Relaxed point defects in SnGe4O9 (C2)

Each is one defect in a periodic cell, named by the atoms that it adds and removes. Nearby atoms may have rearranged, and its site needn't be the most stable one. Unless it was free, the lattice is the bulk crystal's, which may come from another functional.

In in place of one Sn atom (Ge20InO45Sn4, charge +1), loosely relaxed in r2SCAN:
70
Lattice="0.254 -5.7523 -8.4345 0.254 5.7523 -8.4345 9.3578 0 -4.1571" pbc="T T T"
O 8.934 -1.989 -17.433
O 5.346 1.007 -17.397
Sn 7.859 -0.145 -16.792
O 2.772 0.9 -16.456
O 6.797 -1.989 -16.15
Ge 5.182 -2.315 -15.453
Ge 8.952 3.539 -15.408
O 4.725 2.114 -15.179
O 1.515 -0.607 -14.833
Ge 3.096 0.363 -14.779
O 4.521 -0.83 -14.722
O 9.289 -0.944 -14.628
O 8.736 2.289 -14.217
Ge 8.668 -2.439 -13.91
O 7.127 -2.01 -13.148
O 3.447 0.889 -13.127
O 2.299 -2.594 -12.781
Sn 5.827 -0.085 -12.679
O 5.959 2.905 -12.674
O 9.609 -3.257 -12.596
Ge 2.27 2.245 -12.587
In 9.611 5.681 -12.594
Ge 6.06 -3.487 -12.519
O 4.914 -2.01 -11.972
O 0.968 1.025 -12.029
O 8.349 1.083 -12.024
O 8.545 3.86 -11.909
Ge 3.254 -2.252 -11.359
Ge 6.915 3.443 -11.298
O 3.127 2.219 -10.947
O 6.857 -3.541 -10.835
O 2.847 -0.707 -10.557
O 3.457 4.969 -10.568
Ge 4.944 -5.529 -10.518
O 7.019 -0.713 -10.463
Ge 1.306 0.219 -10.508
Ge 8.553 0.212 -10.524
O 6.419 4.961 -10.472
O 2.996 -3.538 -10.199
O 6.72 2.22 -10.068
Ge 6.608 -2.258 -9.667
Ge 2.962 3.461 -9.731
O 4.944 -2.016 -9.067
O 1.334 3.864 -9.114
O 8.906 1.031 -9.013
O 1.513 1.05 -8.985
Ge 3.802 -3.49 -8.521
Sn 4 -0.088 -8.38
Ge 7.602 2.238 -8.437
Ge 0.263 2.317 -8.432
O 3.937 2.916 -8.374
O 7.55 -2.611 -8.236
O 2.735 -2.006 -7.89
O 6.429 0.887 -7.897
Ge 1.194 -2.44 -7.131
O 1.171 2.306 -6.818
O 8.35 2.071 -6.704
O 0.569 -0.949 -6.417
O 5.341 -0.84 -6.306
Ge 6.762 0.341 -6.252
O 8.345 -0.622 -6.19
O 1.289 -3.68 -5.898
O 5.12 2.12 -5.851
Ge 4.687 -2.323 -5.575
Ge 0.915 3.546 -5.626
O 3.082 -1.99 -4.857
O 7.088 0.901 -4.583
Sn 2.024 -0.135 -4.228
O 0.927 -1.986 -3.608
O 4.517 1.008 -3.637

In in place of one Sn atom (Ge48InO108Sn11, charge -1), relaxed in r2SCAN:
168
Lattice="7.3846 -11.5045 0.0482 7.3846 11.5045 0.0482 -5.9195 0 12.6156" pbc="T T T"
Ge 7.384 -3.49 0.048
Sn 7.384 -0.094 0.048
Ge 3.726 2.271 0.044
O 7.384 2.951 0.048
Sn 3.725 5.668 0.036
Ge 7.385 8.035 0.049
In 7.382 -11.359 0.05
O 11.048 -2.805 0.078
O 6.136 -4.763 0.591
O 2.49 1.02 0.605
O 9.803 0.993 0.617
O 6.143 6.708 0.572
O 6.322 -1.993 0.704
O 2.649 3.774 0.694
O 9.99 3.771 0.724
O 6.312 9.453 0.711
Ge 8.411 -8.045 1.41
Ge 4.704 -2.316 1.379
Ge 12.096 -2.342 1.413
Ge 8.38 3.433 1.408
O 8.232 -3.57 1.72
O 4.609 2.211 1.694
O 11.901 2.181 1.724
O 8.227 7.888 1.736
O 4.925 -6.543 2.142
O 4.232 -0.771 2.139
Ge 2.723 0.226 2.142
Ge 6.407 6.004 2.148
O 7.902 -6.515 2.181
Ge 6.403 -5.514 2.15
O 1.284 -0.809 2.207
O 8.601 -0.78 2.171
O 11.562 -0.808 2.176
Ge 10.096 0.23 2.167
O 4.915 4.988 2.151
O 7.877 4.959 2.177
O 4.56 -3.569 2.585
O 0.875 2.209 2.567
O 8.248 2.182 2.615
O 4.551 7.92 2.589
Ge 4.409 -8.076 2.891
Ge 0.727 -2.343 2.874
Ge 8.1 -2.315 2.925
Ge 4.418 3.451 2.902
O 6.482 -1.992 3.606
O 2.801 3.778 3.585
O 10.179 3.756 3.625
O 6.492 9.494 3.606
O 6.658 -4.76 3.71
O 3.002 1.021 3.682
O 10.355 0.985 3.727
O 6.656 6.725 3.725
O 5.417 -8.554 4.244
Ge 1.732 2.272 4.227
Sn 1.718 5.666 4.231
Ge 5.409 8.01 4.248
Sn 5.436 11.389 4.192
Ge 5.406 -3.49 4.251
O 1.698 -2.859 4.252
O 9.104 -2.787 4.282
Sn 5.407 -0.096 4.254
Ge 9.108 2.258 4.277
O 5.416 2.966 4.259
Sn 9.098 5.655 4.27
O 4.156 -4.766 4.796
O 0.478 1.001 4.769
O 7.855 0.989 4.827
O 4.156 6.74 4.796
O 4.33 -1.993 4.899
O 0.653 3.767 4.889
O 8.039 3.759 4.933
O 4.345 9.518 4.9
Ge 6.417 -8.075 5.602
Ge 2.713 -2.331 5.577
Ge 10.116 -2.308 5.633
Ge 6.421 3.441 5.61
O 6.25 -3.576 5.917
O 2.572 2.186 5.899
O 9.955 2.179 5.947
O 6.245 7.933 5.928
O -0.752 -0.781 6.315
O 2.208 -0.792 6.326
Ge 0.731 0.238 6.324
O 2.94 4.973 6.348
O 2.945 -6.542 6.354
O 5.904 -6.542 6.357
Ge 4.424 -5.516 6.356
O 6.641 -0.793 6.386
O 9.602 -0.781 6.396
Ge 8.118 0.237 6.387
O 5.909 4.973 6.363
Ge 4.424 5.995 6.355
O 2.599 -3.576 6.794
O -1.106 2.18 6.764
O 6.276 2.187 6.813
O 2.604 7.933 6.783
Ge 2.432 -8.075 7.109
Ge -1.267 -2.308 7.077
Ge 6.136 -2.332 7.135
Ge 2.428 3.441 7.101
O 4.519 -1.994 7.813
O 0.809 3.76 7.778
O 8.196 3.767 7.822
O 4.504 9.518 7.811
O 4.692 -4.766 7.916
O 0.994 0.989 7.884
O 8.37 1.001 7.942
O 4.693 6.741 7.915
O -0.256 -2.787 8.43
Ge -0.259 2.258 8.434
Sn -0.249 5.655 8.441
O 3.431 -8.554 8.468
Ge 3.443 -3.49 8.46
O 7.15 -2.859 8.461
Sn 3.442 -0.096 8.457
Ge 7.116 2.272 8.485
O 3.432 2.966 8.453
Sn 7.131 5.666 8.48
Ge 3.44 8.01 8.462
Sn 3.413 11.389 8.518
O 2.19 -4.76 9.002
O -1.506 0.985 8.984
O 5.847 1.02 9.029
O 2.193 6.724 8.985
O 2.366 -1.992 9.105
O -1.33 3.756 9.087
O 6.047 3.778 9.126
O 2.356 9.494 9.104
Ge 4.44 -8.076 9.821
Ge 0.749 -2.315 9.786
Ge 8.122 -2.343 9.839
Ge 4.431 3.452 9.809
O 4.288 -3.569 10.127
O 0.601 2.182 10.097
O 7.973 2.208 10.144
O 4.296 7.92 10.123
O 0.946 -6.514 10.53
O -2.714 -0.808 10.535
O 0.247 -0.78 10.541
O 7.564 -0.811 10.507
Ge -1.247 0.23 10.544
O 0.971 4.96 10.535
O 3.923 -6.543 10.57
Ge 2.446 -5.514 10.561
O 4.617 -0.771 10.572
Ge 6.125 0.225 10.57
O 3.934 4.989 10.561
Ge 2.441 6.006 10.563
O 0.616 -3.57 10.992
O -3.053 2.181 10.988
O 4.24 2.212 11.018
O 0.625 7.886 10.975
Ge 0.438 -8.045 11.301
Ge -3.248 -2.341 11.298
Ge 4.145 -2.316 11.333
Ge 0.469 3.433 11.304
O 2.527 -1.993 12.008
O -1.142 3.771 11.987
O 6.2 3.774 12.018
O 2.537 9.454 12.001
O 2.712 -4.763 12.12
O -0.954 0.992 12.094
O 6.358 1.021 12.105
O 2.706 6.707 12.14
O -2.199 -2.804 12.633
O 1.466 -8.421 12.662
Ge 5.123 2.271 12.667
Sn 5.122 5.668 12.675

In in place of one Sn atom (Ge48InO108Sn11, atomic moments summing to 0.8 μB), loosely relaxed in r2SCAN:
168
Lattice="7.3846 -11.5045 0.0482 7.3846 11.5045 0.0482 -5.9195 0 12.6156" pbc="T T T"
O 7.384 -8.641 0.048
Ge 7.385 -3.485 0.048
Sn 7.385 -0.094 0.048
O 7.385 2.961 0.048
Sn 3.692 5.661 0.026
Ge 7.386 8.039 0.047
In 7.385 11.408 0.048
O 11.075 -2.797 0.08
Ge 11.093 2.266 0.084
O 6.132 -4.755 0.59
O 2.399 1.001 0.556
O 9.844 0.989 0.615
O 6.134 6.759 0.59
O 6.312 -1.984 0.701
O 2.604 3.761 0.663
O 10.013 3.767 0.724
O 6.311 9.527 0.705
Ge 8.378 -8.087 1.396
Ge 4.691 -2.314 1.372
Ge 12.086 -2.315 1.43
Ge 8.394 3.443 1.398
O 8.233 -3.566 1.716
O 4.518 2.179 1.683
O 8.238 7.95 1.714
O 11.932 2.182 1.752
O 4.91 -6.53 2.144
O 7.865 -6.547 2.138
Ge 6.393 -5.509 2.148
O 1.178 -0.751 2.108
O 4.161 -0.781 2.12
Ge 2.678 0.243 2.119
O 4.918 4.967 2.135
Ge 6.398 5.998 2.143
O 8.605 -0.778 2.165
O 11.57 -0.786 2.193
Ge 10.093 0.238 2.179
O 7.883 4.977 2.153
O 4.561 -3.561 2.585
O 0.859 2.181 2.569
O 8.255 2.189 2.603
O 4.557 7.934 2.587
Ge 4.405 -8.064 2.903
Ge 0.701 -2.298 2.865
Ge 8.1 -2.313 2.923
Ge 4.404 3.434 2.891
O 6.48 -1.985 3.596
O 2.788 3.76 3.569
O 10.171 3.77 3.624
O 6.473 9.518 3.603
O 6.664 -4.757 3.707
O 2.963 0.991 3.677
O 10.351 0.997 3.735
O 6.663 6.746 3.704
O 1.715 -2.767 4.219
Sn 5.401 -0.095 4.247
Ge 1.719 2.263 4.23
O 5.408 2.956 4.247
Sn 1.725 5.652 4.22
O 5.41 -8.539 4.257
Ge 5.412 -3.484 4.252
O 9.1 -2.796 4.278
Ge 9.1 2.269 4.273
Sn 9.096 5.663 4.275
Ge 5.41 8.015 4.252
Sn 5.407 11.407 4.254
O 4.161 -4.754 4.798
O 0.467 0.997 4.781
O 7.847 0.998 4.818
O 4.159 6.744 4.798
O 4.339 -1.986 4.903
O 0.652 3.766 4.883
O 8.028 3.765 4.927
O 4.339 9.511 4.909
Ge 6.419 -8.063 5.61
Ge 2.721 -2.309 5.58
Ge 10.106 -2.319 5.633
Ge 6.41 3.435 5.604
O 6.262 -3.562 5.922
O 2.574 2.185 5.896
O 9.949 2.19 5.941
O 6.264 7.933 5.918
O 2.94 -6.528 6.347
O -0.746 -0.784 6.327
O 2.222 -0.775 6.345
Ge 0.735 0.241 6.338
O 2.944 4.968 6.347
O 5.911 -6.527 6.365
Ge 4.426 -5.508 6.356
O 6.63 -0.777 6.368
O 9.598 -0.782 6.385
Ge 8.116 0.241 6.374
O 5.908 4.969 6.365
Ge 4.426 5.992 6.356
O 2.588 -3.561 6.789
O -1.099 2.191 6.77
O 6.275 2.186 6.816
O 2.586 7.934 6.793
Ge 2.432 -8.063 7.101
Ge -1.255 -2.32 7.079
Ge 6.13 -2.309 7.132
Ge 2.44 3.435 7.108
O 4.511 -1.986 7.808
O 0.823 3.766 7.784
O 8.199 3.766 7.828
O 4.512 9.511 7.801
O 4.69 -4.754 7.914
O 1.003 0.999 7.893
O 8.383 0.997 7.93
O 4.692 6.744 7.914
O -0.25 -2.796 8.434
Ge -0.25 2.27 8.438
Sn -0.245 5.664 8.436
O 3.44 -8.539 8.454
Ge 3.438 -3.484 8.46
O 7.134 -2.768 8.493
Sn 3.449 -0.096 8.464
Ge 7.132 2.263 8.481
O 3.442 2.957 8.465
Sn 7.126 5.652 8.491
Ge 3.441 8.015 8.46
Sn 3.445 11.407 8.458
O 2.186 -4.757 9.005
O -1.5 0.997 8.977
O 5.887 0.99 9.035
O 2.188 6.745 9.006
O 2.371 -1.985 9.116
O -1.321 3.771 9.087
O 6.063 3.76 9.142
O 2.377 9.519 9.107
Ge 4.445 -8.063 9.808
Ge 0.751 -2.312 9.789
Ge 8.15 -2.299 9.847
Ge 4.446 3.435 9.821
O 4.289 -3.562 10.127
O 0.594 2.189 10.108
O 7.992 2.181 10.142
O 4.293 7.934 10.125
O -2.717 -0.787 10.518
O 0.247 -0.777 10.547
Ge -1.241 0.238 10.532
O 0.987 -6.547 10.574
O 3.942 -6.529 10.568
Ge 2.458 -5.509 10.564
O 4.689 -0.782 10.592
O 7.671 -0.752 10.606
Ge 6.172 0.243 10.593
O 0.969 4.976 10.559
O 3.933 4.968 10.576
Ge 2.452 6 10.569
O 0.617 -3.565 10.996
O -3.083 2.183 10.959
O 4.331 2.179 11.029
O 0.616 7.948 10.996
Ge 0.472 -8.088 11.315
Ge -3.235 -2.315 11.281
Ge 4.159 -2.315 11.34
Ge 0.457 3.443 11.314
O 2.538 -1.984 12.011
O -1.163 3.767 11.987
O 6.246 3.762 12.047
O 2.54 9.528 12.006
O 2.718 -4.755 12.121
O -0.994 0.989 12.096
O 2.719 6.758 12.123
O 6.452 1.002 12.155
O -2.224 -2.796 12.631
Ge -2.243 2.266 12.627
Sn 5.158 5.662 12.685

In in place of one Sn atom (Ge20InO45Sn4, charge +1), loosely relaxed in HSE06:
70
Lattice="0.254 -5.7523 -8.4345 0.254 5.7523 -8.4345 9.3578 0 -4.1571" pbc="T T T"
O 8.934 -1.984 -17.432
O 5.357 1.002 -17.387
Sn 7.814 -0.16 -16.795
O 2.795 0.929 -16.428
O 6.782 -2.003 -16.165
Ge 5.167 -2.324 -15.474
Ge 8.962 3.543 -15.42
O 8.645 -3.661 -15.165
O 4.797 2.136 -15.179
O 1.524 -0.623 -14.859
O 4.521 -0.83 -14.758
Ge 3.099 0.333 -14.784
O 9.301 -0.953 -14.554
O 8.75 2.306 -14.224
Ge 8.672 -2.466 -13.902
O 7.12 -2.034 -13.165
O 3.44 0.895 -13.152
O 2.28 -2.566 -12.76
Sn 5.852 -0.095 -12.687
O 9.611 -3.282 -12.592
Ge 2.259 2.228 -12.591
O 5.941 2.903 -12.631
Ge 6.033 -3.48 -12.543
O 4.9 -1.99 -11.988
O 0.974 1 -12.02
O 8.357 1.075 -12.037
O 8.522 3.88 -11.932
Ge 3.258 -2.242 -11.35
Ge 6.913 3.463 -11.282
O 3.1 2.224 -10.949
O 6.798 -3.535 -10.842
O 3.468 4.977 -10.566
Ge 4.938 -5.498 -10.517
O 2.84 -0.712 -10.534
O 7.024 -0.713 -10.488
Ge 1.302 0.216 -10.494
Ge 8.559 0.21 -10.538
O 6.403 4.974 -10.472
O 3.064 -3.534 -10.193
O 6.763 2.224 -10.07
Ge 6.607 -2.245 -9.681
Ge 2.957 3.472 -9.746
O 1.344 3.882 -9.106
O 4.962 -1.997 -9.044
O 8.895 0.997 -9.014
O 1.511 1.069 -8.988
Ge 3.831 -3.483 -8.495
Sn 3.985 -0.099 -8.366
Ge 7.615 2.226 -8.433
Ge 0.255 2.317 -8.435
O 3.924 2.92 -8.393
In 0.258 5.651 -8.439
O 7.58 -2.572 -8.266
O 2.745 -2.032 -7.871
O 6.431 0.902 -7.864
Ge 1.195 -2.466 -7.132
O 1.124 2.315 -6.809
O 0.562 -0.959 -6.476
O 5.351 -0.849 -6.268
O 8.348 -0.631 -6.174
Ge 6.766 0.308 -6.247
O 1.255 -3.672 -5.876
O 5.046 2.149 -5.846
Ge 4.7 -2.337 -5.551
Ge 0.908 3.551 -5.613
O 3.089 -2.007 -4.857
O 7.071 0.933 -4.616
Sn 2.059 -0.155 -4.232
O 0.932 -1.987 -3.609
O 4.508 1.005 -3.645

In in place of one Sn atom (Ge20InO45Sn4, atomic moments summing to 0.8 μB), loosely relaxed in HSE06:
70
Lattice="0.254 -5.7523 -8.4345 0.254 5.7523 -8.4345 9.3578 0 -4.1571" pbc="T T T"
O 8.958 -1.991 -17.469
O 5.42 0.986 -17.393
Sn 7.88 -0.117 -16.819
O 2.907 1.001 -16.314
O 6.818 -1.998 -16.158
Ge 5.199 -2.327 -15.498
Ge 8.915 3.458 -15.46
O 8.752 -3.563 -15.167
O 5.019 2.19 -15.19
O 1.69 -0.752 -14.761
O 4.654 -0.801 -14.761
Ge 3.188 0.239 -14.763
O 9.143 -0.801 -14.658
O 8.776 2.207 -14.262
Ge 8.623 -2.343 -13.939
O 7.018 -1.999 -13.25
O 3.467 0.988 -13.21
O 2.234 -2.745 -12.66
Ge 5.942 -3.486 -12.605
Sn 5.926 -0.104 -12.631
Ge 2.229 2.257 -12.643
O 5.916 2.945 -12.608
O 0.985 0.988 -12.083
O 4.854 -1.987 -11.97
O 8.364 1.02 -12.043
O 8.53 3.772 -11.938
Ge 3.236 -2.295 -11.3
Ge 6.926 3.433 -11.261
O 3.081 2.195 -10.984
O 6.761 -3.553 -10.927
Ge 4.936 -5.517 -10.516
O 2.73 -0.773 -10.527
O 7.142 -0.776 -10.503
Ge 1.244 0.245 -10.527
Ge 8.626 0.242 -10.505
O 3.463 4.959 -10.536
O 6.411 4.961 -10.497
O 3.106 -3.552 -10.104
O 6.783 2.196 -10.045
Ge 2.944 3.434 -9.77
Ge 6.633 -2.296 -9.729
O 5.014 -1.987 -9.062
O 1.341 3.773 -9.093
O 1.506 1.017 -8.985
O 8.886 0.991 -8.952
Ge 3.927 -3.486 -8.427
O 0.255 -2.898 -8.437
O 7.634 -2.747 -8.368
Sn 3.94 -0.102 -8.403
Ge 0.258 2.294 -8.436
Ge 7.64 2.256 -8.389
O 3.956 2.946 -8.424
In 0.255 5.646 -8.436
O 2.851 -1.999 -7.782
O 6.405 0.986 -7.822
Ge 1.247 -2.343 -7.094
O 1.1 2.211 -6.77
O 0.729 -0.801 -6.374
O 5.218 -0.801 -6.268
O 8.181 -0.754 -6.267
Ge 6.683 0.239 -6.268
O 1.117 -3.564 -5.865
O 4.85 2.19 -5.842
Ge 0.955 3.459 -5.57
Ge 4.672 -2.327 -5.533
O 3.052 -1.999 -4.873
O 6.963 1.002 -4.718
Sn 1.992 -0.116 -4.212
O 0.911 -1.99 -3.565
O 4.449 0.986 -3.639

In in place of one Sn atom (Ge20InO45Sn4, charge -1), relaxed in HSE06:
70
Lattice="0.254 -5.7523 -8.4345 0.254 5.7523 -8.4345 9.3578 0 -4.1571" pbc="T T T"
O 8.971 -2.022 -17.491
O 5.479 0.994 -17.405
Sn 7.919 -0.116 -16.892
O 3.021 1.034 -16.251
O 6.829 -1.983 -16.178
Ge 5.214 -2.294 -15.503
Ge 8.886 3.395 -15.48
O 8.726 -3.549 -15.163
O 5.14 2.249 -15.189
O 4.755 -0.742 -14.76
O 9.1 -0.783 -14.736
Ge 3.237 0.222 -14.729
O 1.823 -0.835 -14.647
O 8.779 2.137 -14.284
Ge 8.587 -2.303 -13.96
O 6.97 -1.98 -13.286
O 3.522 1.033 -13.208
In 9.61 -5.617 -12.589
Ge 5.872 -3.475 -12.639
O 2.176 -2.855 -12.581
Sn 5.931 -0.087 -12.611
Ge 2.246 2.26 -12.637
O 5.893 2.975 -12.603
O 1.016 0.974 -12.104
O 8.381 0.959 -12.053
O 4.812 -1.976 -11.979
O 8.535 3.689 -11.933
Ge 3.214 -2.327 -11.278
Ge 6.939 3.418 -11.269
O 6.731 -3.553 -10.98
O 3.101 2.183 -10.979
Ge 4.936 -5.52 -10.516
O 2.694 -0.799 -10.535
O 7.177 -0.803 -10.494
Ge 1.218 0.237 -10.536
Ge 8.651 0.232 -10.495
O 3.464 4.954 -10.512
O 6.409 4.955 -10.521
O 3.137 -3.553 -10.051
O 6.762 2.184 -10.05
Ge 6.654 -2.33 -9.751
Ge 2.931 3.419 -9.762
O 5.056 -1.977 -9.054
O 1.336 3.69 -9.097
O 1.49 0.956 -8.974
O 8.855 0.976 -8.932
Ge 3.998 -3.476 -8.392
O 7.691 -2.857 -8.445
O 0.258 -2.672 -8.441
Sn 3.934 -0.085 -8.422
Ge 0.258 2.28 -8.435
Ge 7.623 2.259 -8.397
O 3.979 2.976 -8.429
O 6.351 1.028 -7.825
O 2.9 -1.981 -7.744
Ge 1.283 -2.304 -7.075
O 1.103 2.142 -6.748
O 8.048 -0.837 -6.377
O 0.771 -0.785 -6.297
O 5.116 -0.743 -6.268
Ge 6.634 0.221 -6.302
O 1.142 -3.55 -5.871
O 4.731 2.25 -5.843
Ge 4.656 -2.295 -5.528
Ge 0.985 3.395 -5.55
O 3.041 -1.983 -4.852
O 6.849 1.035 -4.782
Sn 1.952 -0.115 -4.141
O 4.392 0.993 -3.627
O 0.897 -2.02 -3.545
